Relaxed point defects in Sc5Hf3N8 (R-3m)

Each is one defect in a periodic cell, named by the atoms that it adds and removes. Nearby atoms may have rearranged, and its site needn't be the most stable one. Unless it was free, the lattice is the bulk crystal's, which may come from another functional.

One Hf vacancy (Hf17N48Sc30), relaxed in r2SCAN:
95
Lattice="3.1853 -9.1952 5.2027 -6.3707 -7.3562 -5.2027 6.3707 -7.3562 -5.2027" pbc="T T T"
Sc 1.626 -13.823 -7.865
Sc 0 -11.034 -7.804
N 1.607 -17.47 -6.466
N -0.001 -14.712 -6.469
N 3.185 -14.73 -6.501
N -1.572 -11.953 -6.481
N 1.573 -11.941 -6.479
N -3.184 -9.311 -6.534
N -0.014 -9.199 -6.474
N 3.184 -9.19 -6.474
Sc -0.002 -18.397 -5.184
Hf 3.188 -18.395 -5.201
Hf -1.598 -15.632 -5.187
Hf 1.593 -15.632 -5.203
Sc -3.187 -12.858 -5.216
Hf -0.003 -12.869 -5.204
Sc 3.187 -12.867 -5.221
Hf 1.586 -10.107 -5.193
Hf 4.785 -10.102 -5.192
Hf -4.74 -10.03 -5.194
Hf -1.631 -10.034 -5.196
Sc -6.298 -7.353 -5.201
Sc -0.073 -7.359 -5.205
Hf 3.185 -7.356 -5.203
N 3.199 -22.064 -3.931
N 1.612 -19.323 -3.927
N 4.757 -19.31 -3.924
N 3.186 -16.552 -3.937
N 0 -16.533 -3.904
N -1.579 -13.79 -3.937
N 1.579 -13.794 -3.94
N 4.8 -13.793 -3.94
N -3.186 -10.999 -3.928
N 0.005 -11.046 -3.931
N 3.186 -11.018 -3.926
N 6.366 -11.039 -3.934
N 1.617 -8.287 -3.924
N 4.754 -8.284 -3.923
N -4.873 -8.359 -3.844
N -1.498 -8.362 -3.845
Sc -3.186 -9.152 -2.657
Sc -1.627 -6.469 -2.666
Sc 6.371 -20.206 -2.591
Sc 4.77 -17.456 -2.596
Sc 3.198 -14.703 -2.617
Sc 6.37 -14.705 -2.61
Sc -1.593 -11.954 -2.601
Sc 1.601 -11.971 -2.595
Sc 4.778 -11.954 -2.601
Sc 7.955 -11.937 -2.607
Sc 0.013 -9.213 -2.591
Sc 3.186 -9.202 -2.593
Sc 6.358 -9.205 -2.585
Sc 1.585 -6.454 -2.611
Sc 4.786 -6.452 -2.607
Sc 0 -3.678 -2.601
Sc 3.185 -3.702 -2.611
Sc -1.558 -17.438 -2.537
Sc 1.559 -17.441 -2.541
Sc 0.001 -14.755 -2.546
N -1.688 -15.546 -1.358
N 1.688 -15.549 -1.359
N 4.802 -15.623 -1.279
N 7.939 -15.621 -1.278
N -3.19 -12.862 -1.272
N 0.001 -12.909 -1.274
N 3.19 -12.869 -1.269
N 6.37 -12.89 -1.277
N -1.607 -10.118 -1.266
N 1.615 -10.118 -1.265
N 4.756 -10.115 -1.263
N 0.001 -7.354 -1.275
N 3.186 -7.375 -1.276
N -1.575 -4.582 -1.28
N 1.574 -4.595 -1.283
N 0.014 -1.841 -1.272
Hf -1.554 -13.874 -0.007
Hf 1.555 -13.878 -0.008
Hf 4.771 -13.805 -0.011
Hf 7.97 -13.801 -0.009
Sc 0.002 -11.05 0.014
Hf 3.183 -11.05 0.018
Hf -1.587 -8.276 -0.016
Hf 1.593 -8.276 0
Hf 0.003 -5.502 -0.018
N 3.171 -14.71 1.272
N 6.372 -14.718 1.272
N -0.001 -14.596 1.331
N 1.611 -11.956 1.283
N 4.761 -11.969 1.28
N 0 -9.177 1.276
N 3.184 -9.197 1.275
N 1.571 -6.433 1.265
Sc 1.6 -10.098 2.611
Sc 3.173 -7.338 2.591

One Sc vacancy (Hf18N48Sc29), relaxed in r2SCAN:
95
Lattice="3.1853 -9.1952 5.2027 -6.3707 -7.3562 -5.2027 6.3707 -7.3562 -5.2027" pbc="T T T"
Sc 1.584 -13.792 -7.789
N 1.606 -17.467 -6.478
N -0.001 -14.716 -6.475
N 3.185 -14.727 -6.462
N -1.59 -11.933 -6.496
N 1.578 -11.939 -6.488
N -3.185 -9.192 -6.48
N 0 -9.193 -6.486
N 3.185 -9.199 -6.476
Hf 3.185 -18.408 -5.22
Hf -1.587 -15.618 -5.196
Hf -0.012 -12.86 -5.216
Sc 3.185 -12.903 -5.156
Hf -1.599 -10.101 -5.207
Hf 1.593 -10.115 -5.203
Hf 4.784 -10.129 -5.199
Hf -3.197 -7.361 -5.184
Hf 3.197 -7.37 -5.19
Sc 6.37 -7.363 -5.194
Hf 1.621 -15.607 -5.146
Hf 4.749 -15.61 -5.149
N 3.186 -16.625 -4
N 1.494 -13.761 -4.001
N 4.876 -13.763 -4.002
N 3.185 -22.052 -3.925
N 1.606 -19.316 -3.933
N 4.765 -19.318 -3.929
N 0.013 -16.525 -3.915
N -1.584 -13.799 -3.926
N -3.185 -11.017 -3.926
N 0 -11.03 -3.93
N 3.185 -11.037 -3.919
N 6.37 -11.038 -3.926
N -4.776 -8.294 -3.907
N -1.607 -8.287 -3.915
N 1.607 -8.291 -3.918
N 4.776 -8.296 -3.909
Sc 3.183 -20.217 -2.612
Sc -1.587 -17.459 -2.588
Sc 1.619 -17.418 -2.596
Sc 4.752 -17.423 -2.597
Sc 0.057 -14.71 -2.6
Sc 6.313 -14.715 -2.603
Sc -1.586 -11.962 -2.614
Sc 1.619 -12.002 -2.606
Sc 4.751 -12.007 -2.607
Sc -3.188 -9.203 -2.587
Sc -0.001 -9.195 -2.6
Sc 3.188 -9.207 -2.59
Sc 6.372 -9.206 -2.587
Sc -1.593 -6.437 -2.601
Sc 1.601 -6.437 -2.617
Sc 4.778 -6.437 -2.601
Sc -3.184 -3.678 -2.602
N -1.584 -15.624 -1.275
N 7.955 -15.626 -1.277
N -3.185 -12.885 -1.283
N 0.013 -12.898 -1.286
N 6.357 -12.899 -1.287
N -1.605 -10.108 -1.279
N 1.606 -10.107 -1.274
N 4.764 -10.109 -1.27
N 0.002 -7.36 -1.279
N 3.186 -7.373 -1.278
N -1.579 -4.586 -1.288
N 1.591 -4.58 -1.296
N 0 -1.856 -1.276
N 1.495 -15.661 -1.2
N 4.876 -15.663 -1.202
N 3.185 -12.799 -1.203
Hf 1.621 -13.815 -0.053
Hf 4.75 -13.818 -0.057
Sc 3.186 -16.522 -0.047
Hf -1.587 -13.805 -0.003
Hf 7.957 -13.807 -0.006
Sc 0 -11.034 0
Hf 3.186 -11.016 0.018
Sc 6.371 -11.034 0
Hf 1.587 -8.264 0.003
Hf 0.012 -5.513 -0.019
Sc 3.186 -5.511 -0.009
Hf 1.593 -2.759 0
N -0.002 -14.709 1.279
N 3.186 -14.698 1.26
N 6.372 -14.708 1.273
N 1.605 -11.96 1.279
N 4.765 -11.958 1.275
N -0.013 -9.17 1.286
N 3.185 -9.184 1.283
N 1.584 -6.445 1.275
Sc 3.188 -12.866 2.587
Sc 6.37 -12.863 2.587
Sc 1.586 -10.107 2.614
Sc 3.185 -7.356 2.601
Sc 1.587 -4.61 2.588

One N vacancy (Hf18N47Sc30), relaxed in r2SCAN:
95
Lattice="3.1853 -9.1952 5.2027 -6.3707 -7.3562 -5.2027 6.3707 -7.3562 -5.2027" pbc="T T T"
Sc 0 -14.713 -10.396
Sc 1.647 -13.761 -7.844
Sc -3.184 -11.024 -7.798
Sc 0 -11.044 -7.801
Sc 3.184 -11.026 -7.796
N 1.607 -17.461 -6.482
N 3.181 -14.728 -6.482
N -1.58 -11.949 -6.481
N 1.578 -11.946 -6.484
N -3.185 -9.195 -6.482
N 0.002 -9.213 -6.479
N 3.185 -9.189 -6.487
Hf 1.599 -21.146 -5.208
Sc 0.001 -18.381 -5.207
Hf 3.182 -18.395 -5.207
Hf 1.627 -15.652 -5.167
Sc -3.176 -12.876 -5.205
Sc 3.175 -12.878 -5.207
Hf 0.002 -12.83 -5.166
Hf -4.774 -10.113 -5.209
Hf -1.595 -10.115 -5.207
Hf 1.595 -10.117 -5.204
Hf 4.773 -10.115 -5.205
Hf -3.186 -7.366 -5.21
Sc 0 -7.359 -5.203
Hf 3.185 -7.368 -5.207
N 3.185 -22.057 -3.919
N 1.607 -19.319 -3.926
N 4.767 -19.319 -3.926
N 0 -16.538 -3.92
N 3.182 -16.548 -3.926
N -1.584 -13.799 -3.92
N 1.583 -13.8 -3.916
N 4.793 -13.806 -3.925
N -3.186 -11.018 -3.927
N 0 -11.039 -3.923
N 3.186 -11.019 -3.925
N 6.37 -11.036 -3.924
N -4.766 -8.282 -3.919
N -1.608 -8.28 -3.923
N 1.606 -8.279 -3.924
N 4.767 -8.281 -3.922
Sc -1.585 -17.472 -2.6
Sc 1.584 -17.473 -2.599
Sc 4.772 -17.469 -2.605
Sc -3.181 -14.706 -2.598
Sc -0.001 -14.712 -2.61
Sc 3.182 -14.705 -2.599
Sc 6.371 -14.712 -2.601
Sc -4.773 -11.959 -2.596
Sc -1.596 -11.959 -2.598
Sc 1.595 -11.957 -2.602
Sc 4.774 -11.957 -2.6
Sc 6.369 -9.261 -2.643
Sc -3.195 -9.192 -2.6
Sc 0.001 -9.205 -2.61
Sc 3.196 -9.191 -2.599
Sc -1.586 -6.441 -2.595
Sc 1.585 -6.44 -2.595
Sc 4.724 -6.404 -2.641
Sc 0 -3.676 -2.6
N -1.578 -15.623 -1.276
N 1.581 -15.624 -1.277
N 4.791 -15.623 -1.278
N 7.946 -15.623 -1.277
N -3.186 -12.873 -1.278
N 0.003 -12.888 -1.278
N 3.186 -12.878 -1.267
N 6.367 -12.89 -1.28
N -1.609 -10.103 -1.275
N 1.607 -10.104 -1.273
N 4.765 -10.108 -1.277
N 0 -7.358 -1.277
N 3.189 -7.372 -1.279
N -1.578 -4.592 -1.283
N 1.579 -4.593 -1.281
N -0.002 -1.857 -1.277
Hf -1.601 -13.789 -0.005
Hf 1.586 -13.795 0.003
Hf 4.785 -13.796 0.003
Sc -0.001 -11.034 0
Hf 3.188 -11.038 -0.007
Hf -1.588 -8.27 -0.006
Hf 1.588 -8.27 -0.006
Hf 4.744 -8.296 0.035
Hf -0.002 -5.505 0.006
N 0.003 -14.712 1.277
N 3.185 -14.695 1.276
N 6.368 -14.712 1.276
N 1.606 -11.962 1.277
N 4.761 -11.962 1.277
N 0 -9.18 1.28
N 3.189 -9.194 1.276
N 1.579 -6.448 1.275
Sc 1.598 -10.112 2.597
